Relaxed structures from a DFT study of gaseous ZnH(NH2); name: amidohydridozinc

They can include metastable forms and fragments. An ion may have rearranged or come apart. Learned potentials proposed many of the starting structures.

The neutral form of ZnH(NH2) (3 H, 1 N and 1 Zn atoms, singlet), relaxed in ωB97X-D3(BJ):
5
pbc="F F F"
Zn -0.244 0.233 -0.941
H -0.573 0.556 -2.393
N 0.077 -0.104 0.814
H -0.114 -1.006 1.222
H 0.854 0.32 1.298

The cation of ZnH(NH2) (3 H, 1 N and 1 Zn atoms, charge +1, doublet), relaxed in ωB97X-D3(BJ):
5
pbc="F F F"
Zn -0.112 0.456 -1.023
H -0.261 1.066 -2.389
N 0.085 -0.348 0.779
H -0.517 -1.079 1.169
H 0.805 -0.096 1.463

The anion of ZnH(NH2) (3 H, 1 N and 1 Zn atoms, charge -1, doublet), relaxed in ωB97X-D3(BJ):
5
pbc="F F F"
Zn -0.363 -0.258 -1.038
H -0.694 0.845 -2.162
N 0.461 -0.197 0.683
H 0.325 -1.012 1.266
H 0.271 0.622 1.252
